Relaxed point defects in HfO2 (Pca21)

Each is one defect in a periodic cell, named by the atoms that it adds and removes. Nearby atoms may have rearranged, and its site needn't be the most stable one. Unless it was free, the lattice is the bulk crystal's, which may come from another functional.

One interstitial Ag atom (AgHf32O64, charge -3), loosely relaxed in r2SCAN:
97
Lattice="10.4936 0 0 5.2468 -10.0611 0 5.2468 0 -10.1195" pbc="T T T"
Hf 16.021 -8.825 -10.081
Hf 10.817 -8.881 -9.98
Hf 8.002 -1.102 -10.031
Ag 13.534 -8.361 -9.537
O 9.59 -0.169 -9.042
O 19.815 -9.895 -8.86
O 11.859 -5.267 -8.926
O 17.118 -5.238 -8.926
O 14.449 -4.9 -8.916
O 9.247 -4.814 -8.884
O 12.047 -0.152 -8.85
O 6.569 -0.438 -8.649
O 8.512 -7.145 -8.275
O 5.871 -2.963 -8.28
O 11.206 -2.897 -8.344
O 8.553 -2.246 -8.26
O 13.804 -2.222 -8.306
O 16.445 -7.94 -8.204
O 11.015 -7.95 -8.082
Hf 18.251 -8.89 -7.585
Hf 15.365 -6.322 -7.578
Hf 10.282 -6.149 -7.604
Hf 7.628 -3.907 -7.618
Hf 12.936 -3.935 -7.61
Hf 10.351 -1.26 -7.575
Hf 5.037 -1.221 -7.559
Hf 12.712 -8.771 -7.236
O 13.428 -6.836 -7.155
O 14.278 -9.884 -6.4
O 6.427 -5.272 -6.373
O 9.047 -4.838 -6.367
O 11.705 -0.24 -6.354
O 9.05 -9.906 -6.311
O 11.64 -5.162 -6.348
O 14.373 -4.711 -6.304
O 6.347 -0.174 -6.179
O 7.217 -7.964 -5.769
O 9.812 -7.173 -5.788
O 7.143 -2.879 -5.776
O 12.37 -2.854 -5.828
O 4.531 -2.187 -5.727
O 9.754 -2.172 -5.744
O 15.185 -7.164 -5.593
O 12.374 -8.016 -5.315
Hf 15.918 -8.943 -5.116
Hf 8.01 -6.216 -5.128
Hf 13.362 -6.227 -5.093
Hf 5.399 -3.915 -5.061
Hf 10.647 -3.851 -5.056
Hf 7.99 -1.175 -5.059
Hf 13.279 -1.228 -5.072
Hf 10.542 -8.854 -4.916
O 14.508 -9.888 -3.852
O 9.242 -4.829 -3.867
O 9.233 -9.941 -3.789
O 6.687 -5.258 -3.812
O 11.932 -5.224 -3.849
O 14.569 -4.901 -3.782
O 11.881 -0.251 -3.818
O 6.624 -0.234 -3.734
O 16.407 -7.99 -3.384
O 8.643 -7.277 -3.429
O 5.938 -2.846 -3.276
O 3.311 -2.215 -3.275
O 8.568 -2.14 -3.258
O 11.179 -2.877 -3.247
O 11.144 -7.953 -3.101
O 13.851 -7.202 -3.127
Hf 7.668 -8.883 -2.613
Hf 10.335 -6.176 -2.613
Hf 7.656 -3.8 -2.6
Hf 12.95 -8.904 -2.548
Hf 12.97 -3.89 -2.526
Hf 5.052 -1.165 -2.495
Hf 10.326 -1.153 -2.522
Hf 5.18 -6.365 -2.43
O 9.13 -4.703 -1.386
O 14.318 -9.887 -1.316
O 9.075 -9.803 -1.323
O 6.973 -7.451 -1.294
O 11.725 -5.222 -1.323
O 6.401 -5.025 -1.34
O 3.83 -4.866 -1.27
O 1.208 -0.155 -1.268
O 6.459 -0.209 -1.239
O 9.835 -7.082 -0.901
O 4.479 -2.198 -0.791
O 12.471 -7.893 -0.695
O 1.902 -2.858 -0.722
O 7.168 -2.82 -0.726
O 9.816 -2.147 -0.71
O 4.586 -7.187 -0.57
Hf 8.023 -5.975 -0.199
Hf 13.288 -6.185 -0.01
Hf 10.696 -3.857 -0.021
Hf 5.36 -3.811 -0.036
Hf 8.068 -1.147 -0.013

One interstitial Ag atom (AgHf32O64, charge -2, atomic moments summing to 0.8 μB), loosely relaxed in r2SCAN:
97
Lattice="10.4936 0 0 5.2468 -10.0611 0 5.2468 0 -10.1195" pbc="T T T"
Hf 16.026 -8.87 -10.113
Hf 10.767 -8.878 -10.003
Hf 8.016 -1.152 -10.047
Ag 13.529 -8.365 -9.561
O 9.588 -0.185 -9.053
O 19.822 -9.89 -8.861
O 11.854 -5.26 -8.922
O 17.115 -5.238 -8.905
O 14.452 -4.933 -8.907
O 9.243 -4.819 -8.878
O 12.046 -0.146 -8.858
O 6.602 -0.382 -8.687
O 8.508 -7.154 -8.276
O 5.883 -2.945 -8.287
O 11.21 -2.893 -8.348
O 8.554 -2.25 -8.275
O 13.817 -2.221 -8.31
O 16.392 -7.928 -8.232
O 11.037 -7.935 -8.111
Hf 18.234 -8.886 -7.585
Hf 10.274 -6.15 -7.598
Hf 7.638 -3.899 -7.61
Hf 12.937 -3.928 -7.606
Hf 10.355 -1.26 -7.573
Hf 5.056 -1.208 -7.565
Hf 15.436 -6.27 -7.533
Hf 12.724 -8.75 -7.236
O 13.491 -6.84 -7.168
O 14.282 -9.874 -6.403
O 6.426 -5.259 -6.36
O 9.046 -4.841 -6.356
O 11.701 -0.23 -6.356
O 9.046 -9.898 -6.323
O 11.649 -5.171 -6.35
O 14.379 -4.691 -6.296
O 6.353 -0.16 -6.2
O 7.207 -7.95 -5.778
O 9.806 -7.177 -5.787
O 7.143 -2.87 -5.778
O 12.371 -2.854 -5.829
O 4.54 -2.166 -5.733
O 9.753 -2.174 -5.748
O 15.203 -7.139 -5.565
O 12.369 -7.999 -5.325
Hf 15.913 -8.937 -5.11
Hf 8.016 -6.216 -5.107
Hf 13.367 -6.222 -5.097
Hf 10.651 -3.854 -5.051
Hf 7.999 -1.173 -5.061
Hf 13.277 -1.223 -5.081
Hf 5.398 -3.891 -5.05
Hf 10.543 -8.859 -4.923
O 9.253 -4.838 -3.852
O 9.226 -9.937 -3.795
O 14.506 -9.886 -3.849
O 6.687 -5.249 -3.808
O 11.925 -5.235 -3.841
O 14.566 -4.896 -3.776
O 11.876 -0.253 -3.817
O 6.624 -0.234 -3.747
O 5.915 -7.988 -3.374
O 8.638 -7.273 -3.407
O 5.942 -2.845 -3.27
O 3.314 -2.221 -3.283
O 8.575 -2.139 -3.258
O 11.185 -2.88 -3.242
O 11.136 -7.964 -3.091
O 13.844 -7.204 -3.135
Hf 7.66 -8.889 -2.621
Hf 12.951 -8.907 -2.55
Hf 10.333 -6.192 -2.586
Hf 7.664 -3.797 -2.601
Hf 12.969 -3.9 -2.534
Hf 5.048 -1.171 -2.515
Hf 10.328 -1.157 -2.523
Hf 5.16 -6.358 -2.448
O 9.119 -4.72 -1.373
O 14.327 -9.886 -1.308
O 9.062 -9.829 -1.322
O 6.963 -7.473 -1.27
O 11.714 -5.225 -1.307
O 6.394 -5.033 -1.339
O 3.821 -4.872 -1.266
O 6.462 -0.225 -1.251
O 1.22 -0.141 -1.255
O 9.82 -7.102 -0.842
O 4.48 -2.207 -0.802
O 12.465 -7.904 -0.695
O 1.906 -2.871 -0.715
O 7.173 -2.834 -0.72
O 9.822 -2.152 -0.712
O 4.567 -7.192 -0.586
Hf 7.972 -5.964 -0.206
Hf 13.278 -6.193 -0.008
Hf 10.685 -3.865 -0.013
Hf 5.354 -3.816 -0.031
Hf 8.071 -1.161 -0.009

One interstitial Ag atom (AgHf32O64, atomic moments summing to 0.9 μB), loosely relaxed in r2SCAN:
97
Lattice="10.4936 0 0 5.2468 -10.0611 0 5.2468 0 -10.1195" pbc="T T T"
Hf 10.675 -8.874 -10.104
Hf 8.076 -1.206 -10.068
Ag 13.72 -8.305 -9.411
O 9.584 -0.112 -9.017
O 19.86 -9.885 -8.854
O 11.907 -5.224 -8.932
O 17.166 -5.216 -8.893
O 14.507 -4.951 -8.913
O 9.292 -4.829 -8.893
O 12.076 -0.139 -8.867
O 6.724 -0.205 -8.767
O 11.237 -2.864 -8.363
O 11.172 -7.874 -8.269
O 16.403 -7.895 -8.277
O 8.571 -7.183 -8.318
O 5.953 -2.88 -8.321
O 8.593 -2.227 -8.294
O 13.866 -2.21 -8.321
Hf 18.238 -8.871 -7.571
Hf 10.314 -6.162 -7.617
Hf 7.694 -3.88 -7.611
Hf 12.967 -3.895 -7.618
Hf 5.101 -1.185 -7.582
Hf 10.38 -1.239 -7.559
Hf 15.542 -6.22 -7.508
Hf 12.735 -8.779 -7.188
O 13.61 -6.917 -7.24
O 14.297 -9.858 -6.361
O 6.474 -5.222 -6.36
O 11.702 -5.193 -6.37
O 9.088 -4.839 -6.362
O 9.054 -9.882 -6.321
O 14.411 -4.687 -6.328
O 11.704 -0.191 -6.336
O 6.356 -0.161 -6.217
O 7.209 -7.912 -5.771
O 9.812 -7.193 -5.806
O 7.163 -2.845 -5.795
O 12.39 -2.846 -5.841
O 9.777 -2.173 -5.756
O 4.552 -2.138 -5.761
O 15.237 -7.083 -5.503
O 12.347 -7.969 -5.363
Hf 8.046 -6.196 -5.089
Hf 13.363 -6.202 -5.145
Hf 10.676 -3.867 -5.069
Hf 5.418 -3.848 -5.078
Hf 13.282 -1.206 -5.08
Hf 15.943 -8.894 -5.048
Hf 8.038 -1.179 -5.043
Hf 10.542 -8.87 -4.92
O 9.228 -9.915 -3.774
O 14.534 -9.871 -3.814
O 6.668 -5.221 -3.841
O 11.914 -5.242 -3.849
O 9.272 -4.837 -3.849
O 14.529 -4.845 -3.819
O 6.64 -0.221 -3.765
O 11.9 -0.216 -3.795
O 8.613 -7.226 -3.324
O 11.21 -2.869 -3.262
O 5.964 -2.848 -3.27
O 3.336 -2.203 -3.281
O 5.959 -7.94 -3.248
O 13.813 -7.181 -3.202
O 8.602 -2.136 -3.249
O 11.135 -7.975 -3.076
Hf 7.698 -8.892 -2.562
Hf 12.979 -8.899 -2.571
Hf 5.071 -6.244 -2.58
Hf 10.353 -6.196 -2.562
Hf 12.964 -3.886 -2.562
Hf 7.693 -3.809 -2.617
Hf 5.068 -1.181 -2.528
Hf 10.363 -1.164 -2.521
O 6.44 -5.136 -1.368
O 9.148 -4.732 -1.373
O 9.098 -9.858 -1.288
O 14.371 -9.859 -1.276
O 11.738 -5.229 -1.301
O 3.852 -4.849 -1.298
O 6.528 -0.257 -1.271
O 1.25 -0.151 -1.228
O 7.088 -7.712 -0.921
O 9.832 -7.135 -0.762
O 4.54 -2.203 -0.785
O 12.503 -7.907 -0.717
O 4.573 -7.182 -0.703
O 1.946 -2.877 -0.726
O 7.215 -2.885 -0.725
O 9.853 -2.155 -0.718
Hf 7.991 -5.944 -0.215
Hf 10.867 -8.923 -0.045
Hf 13.314 -6.184 -0.024
Hf 10.713 -3.87 -0.011
Hf 5.408 -3.836 -0.045
Hf 8.105 -1.197 -0.006

One interstitial Ag atom (AgHf32O64, charge +2, atomic moments summing to 0.9 μB), loosely relaxed in r2SCAN:
97
Lattice="10.4936 0 0 5.2468 -10.0611 0 5.2468 0 -10.1195" pbc="T T T"
Hf 10.567 -8.891 -10.099
Hf 16.213 -8.869 -10.093
Hf 8.041 -1.353 -10.053
Hf 13.322 -1.217 -10.108
Ag 13.584 -8.691 -9.816
O 9.571 -0.023 -8.981
O 11.901 -5.193 -8.857
O 17.146 -5.228 -8.856
O 9.284 -4.846 -8.859
O 14.523 -4.846 -8.862
O 19.857 -9.91 -8.824
O 6.754 -0.195 -8.774
O 12.086 -0.127 -8.844
O 5.988 -2.851 -8.353
O 11.174 -7.884 -8.297
O 16.474 -7.883 -8.293
O 8.583 -7.214 -8.338
O 13.74 -7.204 -8.26
O 11.232 -2.841 -8.345
O 8.603 -2.248 -8.295
O 13.853 -2.204 -8.305
Hf 10.296 -6.2 -7.58
Hf 15.572 -6.21 -7.59
Hf 7.684 -3.899 -7.571
Hf 12.942 -3.85 -7.564
Hf 5.087 -1.212 -7.565
Hf 18.252 -8.872 -7.524
Hf 10.358 -1.241 -7.529
Hf 12.772 -8.832 -7.291
O 14.264 -9.917 -6.365
O 9.045 -9.911 -6.289
O 6.432 -5.244 -6.326
O 11.693 -5.237 -6.325
O 9.063 -4.863 -6.317
O 14.328 -4.85 -6.334
O 11.674 -0.19 -6.327
O 6.365 -0.161 -6.244
O 14.959 -7.251 -5.842
O 9.736 -7.238 -5.809
O 7.129 -2.861 -5.798
O 12.365 -2.869 -5.801
O 4.512 -2.208 -5.792
O 9.758 -2.2 -5.758
O 7.13 -7.902 -5.748
O 12.314 -7.867 -5.622
Hf 15.867 -8.9 -5.089
Hf 5.399 -3.872 -5.06
Hf 13.267 -1.224 -5.058
Hf 10.557 -8.889 -4.959
Hf 8.022 -6.218 -5.041
Hf 13.293 -6.165 -5.036
Hf 10.639 -3.887 -5.038
Hf 8.011 -1.207 -5.031
O 9.224 -9.911 -3.772
O 14.507 -9.881 -3.812
O 6.641 -5.228 -3.798
O 11.881 -5.242 -3.794
O 9.259 -4.866 -3.791
O 14.517 -4.863 -3.805
O 6.628 -0.208 -3.778
O 11.86 -0.233 -3.817
O 5.923 -7.899 -3.305
O 8.587 -7.248 -3.273
O 13.826 -7.207 -3.265
O 5.947 -2.858 -3.269
O 3.326 -2.213 -3.276
O 11.166 -7.933 -3.165
O 11.186 -2.874 -3.248
O 8.572 -2.167 -3.245
Hf 7.625 -8.929 -2.643
Hf 12.968 -8.913 -2.572
Hf 12.936 -3.885 -2.553
Hf 7.679 -3.841 -2.561
Hf 5.072 -6.221 -2.529
Hf 10.321 -6.226 -2.51
Hf 5.061 -1.205 -2.517
Hf 10.323 -1.177 -2.52
O 8.959 -9.945 -1.32
O 14.305 -9.877 -1.257
O 6.459 -5.174 -1.282
O 11.711 -5.238 -1.268
O 3.841 -4.842 -1.281
O 9.098 -4.786 -1.291
O 6.476 -0.225 -1.263
O 1.157 -0.108 -1.245
O 7.057 -7.676 -0.873
O 12.509 -7.871 -0.76
O 1.906 -2.901 -0.757
O 4.525 -2.213 -0.754
O 4.549 -7.193 -0.728
O 9.831 -7.163 -0.66
O 7.174 -2.871 -0.724
O 9.82 -2.17 -0.717
Hf 13.31 -6.163 -0.003
Hf 8.02 -5.976 -0.035
Hf 5.411 -3.851 -0.006
Hf 10.673 -3.87 -0.006

One interstitial F atom (FHf32O64, charge +1), loosely relaxed in r2SCAN:
97
Lattice="10.4936 0 0 5.2468 -10.0611 0 5.2468 0 -10.1195" pbc="T T T"
Hf 18.533 -6.214 -10.103
Hf 10.661 -3.888 -10.112
Hf 15.886 -3.876 -10.117
O 14.593 -9.933 -8.892
O 19.816 -9.855 -8.897
O 17.15 -5.221 -8.852
O 14.524 -4.876 -8.851
O 11.936 -0.195 -8.869
O 6.669 -0.073 -8.906
F 11.035 -7.622 -8.823
O 11.916 -5.217 -8.825
O 9.282 -4.843 -8.846
O 16.449 -7.894 -8.327
O 13.81 -7.275 -8.349
O 8.599 -7.193 -8.251
O 11.209 -2.874 -8.317
O 5.962 -2.835 -8.323
O 8.568 -2.15 -8.296
O 13.839 -2.164 -8.316
Hf 13.12 -9.039 -7.651
Hf 18.185 -8.885 -7.602
Hf 15.571 -6.216 -7.597
Hf 7.695 -3.856 -7.603
Hf 12.959 -3.85 -7.603
Hf 5.093 -1.156 -7.6
Hf 10.379 -1.212 -7.589
Hf 10.296 -6.162 -7.466
O 11.684 -7.797 -6.817
O 9.106 -9.843 -6.352
O 14.379 -9.887 -6.346
O 6.456 -5.222 -6.333
O 11.735 -5.194 -6.28
O 9.095 -4.831 -6.332
O 14.369 -4.78 -6.331
O 6.535 -0.225 -6.341
O 11.727 -0.186 -6.346
O 7.143 -7.883 -5.788
O 14.989 -7.198 -5.812
O 7.183 -2.883 -5.777
O 12.415 -2.848 -5.788
O 9.803 -2.167 -5.769
O 4.564 -2.13 -5.781
O 12.42 -7.878 -5.551
O 9.734 -7.14 -5.623
Hf 10.607 -8.917 -5.05
Hf 15.919 -8.878 -5.067
Hf 5.447 -3.821 -5.068
Hf 8.037 -1.187 -5.057
Hf 13.286 -1.176 -5.071
Hf 8.002 -6.194 -5.032
Hf 13.354 -6.039 -5.017
Hf 10.663 -3.844 -5.027
O 9.267 -9.878 -3.815
O 14.508 -9.876 -3.832
O 6.633 -5.207 -3.783
O 11.91 -5.202 -3.767
O 9.266 -4.829 -3.788
O 14.531 -4.813 -3.793
O 6.637 -0.182 -3.816
O 11.889 -0.191 -3.835
O 5.928 -7.902 -3.27
O 13.801 -7.201 -3.321
O 5.952 -2.85 -3.252
O 3.313 -2.171 -3.253
O 8.558 -2.185 -3.26
O 11.149 -7.921 -3.198
O 8.528 -7.185 -3.216
O 11.198 -2.866 -3.243
Hf 7.699 -8.897 -2.555
Hf 12.918 -8.869 -2.551
Hf 10.298 -1.195 -2.579
Hf 5.059 -6.221 -2.53
Hf 10.296 -6.212 -2.523
Hf 7.691 -3.87 -2.517
Hf 12.935 -3.843 -2.487
Hf 5.069 -1.182 -2.531
O 9.072 -9.888 -1.282
O 14.307 -9.911 -1.32
O 6.43 -5.245 -1.253
O 11.68 -5.23 -1.253
O 3.819 -4.869 -1.26
O 9.05 -4.863 -1.255
O 1.211 -0.254 -1.326
O 6.455 -0.205 -1.281
O 7.136 -7.92 -0.794
O 4.455 -7.268 -0.841
O 12.409 -7.9 -0.716
O 9.768 -7.216 -0.718
O 1.913 -2.882 -0.695
O 7.154 -2.878 -0.711
O 4.526 -2.202 -0.733
O 9.782 -2.189 -0.742
Hf 5.361 -8.967 -0.188
Hf 10.679 -8.89 -0.032
Hf 8.007 -6.248 -0.006
Hf 2.806 -1.201 -0.021
Hf 8.037 -1.198 -0.013

One interstitial F atom (FHf64O128, charge -1), relaxed in r2SCAN:
193
Lattice="0 10.0611 10.1195 0 10.0611 -10.1195 -10.4936 10.0611 0" pbc="T T T"
O -1.227 10.258 -8.866
O -6.465 15.277 -8.86
O -3.856 14.91 -8.847
O -9.164 19.777 -8.792
O -1.964 12.94 -8.258
O -7.17 17.923 -8.305
Hf -0.187 8.861 -7.569
Hf -2.81 11.234 -7.575
Hf -5.428 13.919 -7.597
Hf -8.06 16.264 -7.578
O -1.428 10.237 -6.328
O -4.049 14.902 -6.32
O -6.671 15.275 -6.324
O -9.296 19.94 -6.306
O -0.712 7.87 -5.751
O -3.334 12.231 -5.763
O -5.951 12.909 -5.824
O -8.58 17.264 -5.778
O -3.341 17.267 -5.78
O -5.963 17.945 -5.758
O -0.717 12.93 -5.743
O -8.576 22.291 -5.749
Hf -5.092 11.243 -5.054
Hf -7.707 13.905 -5.073
Hf -7.712 18.949 -5.05
Hf -10.323 21.304 -5.054
Hf -2.454 8.882 -5.045
Hf -2.462 13.916 -5.043
Hf -10.326 16.243 -5.019
Hf -5.085 16.256 -5.047
O -1.162 5.18 -3.761
O -3.835 9.875 -3.791
O -6.456 10.223 -3.825
O -1.213 10.251 -3.796
O -9.027 14.897 -3.767
O -3.837 14.904 -3.785
O -6.441 15.278 -3.783
O -1.212 15.283 -3.786
O -9.082 19.947 -3.791
O -3.837 19.932 -3.792
O -6.458 20.318 -3.794
O -9.077 24.97 -3.792
O -7.096 12.862 -3.373
O -9.78 17.292 -3.263
O -1.921 7.878 -3.243
O -4.542 12.236 -3.244
O -1.929 12.923 -3.234
O -4.541 17.271 -3.25
O -1.919 17.949 -3.238
O -7.171 17.961 -3.242
O -9.801 22.3 -3.239
O -7.177 22.986 -3.237
Hf -8.086 11.263 -2.612
Hf -2.772 6.179 -2.509
Hf -5.436 8.884 -2.533
Hf -0.177 8.895 -2.534
Hf -2.81 11.238 -2.527
Hf -5.449 13.91 -2.522
Hf -0.182 13.923 -2.521
Hf -8.062 16.28 -2.491
Hf -2.809 16.27 -2.517
Hf -5.431 18.948 -2.529
Hf -8.052 21.303 -2.524
Hf -0.04 3.73 -2.402
O -4.052 9.864 -1.262
O -6.682 10.262 -1.301
O -1.434 10.258 -1.268
O -8.863 12.725 -1.334
O -4.078 14.903 -1.259
O -9.385 15.103 -1.268
O -6.729 15.211 -1.251
O -1.437 15.281 -1.259
O -4.049 19.924 -1.259
O -9.302 19.952 -1.273
O -6.668 20.31 -1.268
O -9.306 24.984 -1.26
O -1.461 5.181 -1.229
O -3.339 7.201 -0.711
O -5.974 7.894 -0.724
O -0.726 7.902 -0.734
O -3.362 12.237 -0.718
O -6.017 12.874 -0.708
O -0.723 12.922 -0.721
O -8.592 17.32 -0.694
O -3.336 17.26 -0.712
O -5.964 17.927 -0.731
O -0.707 17.959 -0.713
O -8.589 22.304 -0.721
O -3.348 22.29 -0.721
O -5.963 22.977 -0.723
O -8.596 27.365 -0.717
O -0.756 2.826 -0.611
Hf -2.489 3.852 0.024
Hf -5.093 6.216 0.001
Hf -7.704 8.921 0.018
Hf -2.465 8.892 -0.001
Hf -5.085 11.206 0.008
Hf -7.74 13.826 0.031
Hf -2.469 13.916 0.003
Hf -10.373 16.301 0.03
Hf -5.097 16.257 0.017
Hf -2.462 18.949 0.002
Hf -7.7 18.958 0.01
Hf -10.336 21.298 -0.002
Hf -5.08 21.296 0.001
Hf -7.706 23.982 0.002
Hf -10.334 26.334 0.018
Hf -10.31 11.229 0.078
F -8.112 11.603 0.419
O -9.087 19.932 1.248
O -1.239 5.224 1.289
O -3.813 9.879 1.27
O -6.4 10.172 1.285
O -1.208 10.241 1.257
O -9.114 14.864 1.256
O -3.841 14.903 1.271
O -6.473 15.283 1.261
O -1.226 15.273 1.266
O -3.838 19.93 1.268
O -6.449 20.304 1.262
O -9.086 24.952 1.264
O -4.542 7.202 1.809
O -1.917 7.871 1.795
O -4.567 12.233 1.818
O -1.933 12.911 1.787
O -9.787 17.251 1.837
O -4.549 17.257 1.813
O -7.17 17.944 1.822
O -1.931 17.945 1.809
O -9.8 22.292 1.798
O -4.549 22.295 1.801
O -7.166 22.973 1.787
O -9.828 27.266 1.849
O -9.88 12.194 1.917
O -7.185 13.025 2.011
Hf -2.807 6.198 2.537
Hf -0.184 8.874 2.523
Hf -8.063 11.23 2.534
Hf -2.81 11.246 2.538
Hf -0.183 13.915 2.528
Hf -8.045 16.239 2.522
Hf -2.802 16.256 2.547
Hf -5.423 18.943 2.539
Hf -8.041 21.293 2.512
Hf -0.204 3.865 2.557
Hf -5.414 8.862 2.562
Hf -5.419 13.932 2.564
O -1.427 5.221 3.811
O -4.049 9.877 3.802
O -1.438 10.219 3.77
O -6.675 10.253 3.795
O -9.292 14.902 3.795
O -4.032 14.915 3.816
O -6.655 15.304 3.809
O -1.42 15.27 3.81
O -9.281 19.905 3.763
O -4.056 19.944 3.799
O -6.673 20.302 3.78
O -9.303 24.95 3.809
O -0.714 7.881 4.341
O -0.739 12.884 4.278
O -8.575 17.248 4.345
O -3.336 17.276 4.337
O -5.946 17.948 4.347
O -8.578 22.29 4.273
O -3.325 12.234 4.356
O -5.926 12.945 4.404
Hf -7.697 18.932 5.046
Hf -10.342 21.267 4.983
Hf -2.46 8.882 5.069
Hf -5.076 11.241 5.073
Hf -7.693 13.919 5.06
Hf -2.414 13.908 5.111
Hf -10.32 16.267 5.07
Hf -5.068 16.268 5.082
O -1.209 10.232 6.302
O -3.813 14.9 6.34
O -6.451 15.279 6.333
O -9.089 19.907 6.305
O -9.807 22.283 6.643
O -4.538 12.235 6.881
O -1.883 12.894 6.913
O -9.8 17.269 6.878
O -4.538 17.262 6.881
O -7.169 17.937 6.861
Hf -0.175 8.902 7.597
Hf -2.797 11.232 7.597
Hf -5.427 13.916 7.594
Hf -8.055 16.274 7.6
O -1.421 10.245 8.848
O -4.071 14.908 8.863
O -6.682 15.284 8.857
O -9.287 20.037 8.857

One interstitial P atom (Hf32O64P, charge -3), loosely relaxed in r2SCAN:
97
Lattice="10.4936 0 0 5.2468 -10.0611 0 5.2468 0 -10.1195" pbc="T T T"
Hf 10.936 -8.809 -9.956
Hf 8.071 -1.071 -10.045
P 13.455 -8.362 -9.431
O 9.783 -0.408 -9.174
O 19.877 -9.86 -8.923
O 11.876 -5.311 -8.928
O 17.129 -5.239 -8.897
O 14.48 -4.979 -8.906
O 9.257 -4.807 -8.881
O 12.108 -0.113 -8.863
O 6.599 -0.405 -8.727
O 11.238 -2.933 -8.363
O 16.332 -7.907 -8.256
O 8.504 -7.124 -8.262
O 5.891 -2.957 -8.28
O 13.84 -2.229 -8.336
O 8.561 -2.234 -8.246
O 11.016 -7.957 -8.004
Hf 18.255 -8.87 -7.618
Hf 10.288 -6.133 -7.59
Hf 12.967 -3.959 -7.635
Hf 7.665 -3.885 -7.618
Hf 10.416 -1.297 -7.568
Hf 5.067 -1.196 -7.607
Hf 15.507 -6.223 -7.498
Hf 12.781 -8.725 -7.207
O 13.541 -6.802 -7.163
O 9.071 -9.885 -6.382
O 14.327 -9.886 -6.444
O 9.065 -4.834 -6.354
O 11.737 -0.216 -6.37
O 6.45 -5.24 -6.342
O 11.674 -5.164 -6.347
O 14.404 -4.66 -6.287
O 6.387 -0.16 -6.222
O 12.382 -2.832 -5.876
O 7.226 -7.93 -5.807
O 9.828 -7.151 -5.754
O 7.168 -2.867 -5.78
O 4.57 -2.143 -5.755
O 9.777 -2.181 -5.736
O 15.235 -7.122 -5.558
O 12.42 -7.979 -5.278
Hf 15.934 -8.936 -5.133
Hf 8.038 -6.211 -5.09
Hf 13.406 -6.203 -5.078
Hf 8.025 -1.171 -5.077
Hf 13.304 -1.208 -5.118
Hf 10.577 -8.857 -4.96
Hf 5.419 -3.864 -5.038
Hf 10.691 -3.844 -5.039
O 9.241 -9.916 -3.864
O 14.525 -9.884 -3.887
O 9.289 -4.826 -3.851
O 6.717 -5.242 -3.802
O 11.971 -5.206 -3.832
O 14.601 -4.89 -3.77
O 6.639 -0.233 -3.766
O 11.902 -0.249 -3.832
O 16.416 -7.999 -3.413
O 8.628 -7.248 -3.381
O 3.335 -2.224 -3.352
O 5.973 -2.85 -3.285
O 8.596 -2.14 -3.274
O 11.213 -2.862 -3.242
O 11.118 -7.956 -3.113
O 13.866 -7.201 -3.108
Hf 7.672 -8.891 -2.622
Hf 12.928 -8.894 -2.551
Hf 10.363 -6.17 -2.591
Hf 7.69 -3.796 -2.583
Hf 13.014 -3.862 -2.504
Hf 5.065 -1.166 -2.549
Hf 10.331 -1.137 -2.528
Hf 5.192 -6.385 -2.422
O 9.073 -9.936 -1.447
O 14.282 -9.912 -1.372
O 9.123 -4.724 -1.361
O 6.859 -7.43 -1.349
O 11.731 -5.182 -1.307
O 6.419 -5.03 -1.335
O 3.835 -4.917 -1.266
O 6.426 -0.202 -1.263
O 1.216 -0.093 -1.266
O 9.858 -7.048 -0.867
O 4.464 -2.29 -0.895
O 12.416 -7.896 -0.701
O 1.922 -2.829 -0.701
O 7.175 -2.804 -0.739
O 9.833 -2.148 -0.732
O 4.563 -7.223 -0.533
Hf 7.991 -6.073 -0.225
Hf 5.373 -3.823 -0.05
Hf 10.624 -8.857 -0.008
Hf 13.272 -6.217 -0.012
Hf 10.691 -3.85 -0.019
Hf 8.073 -1.12 -0.035
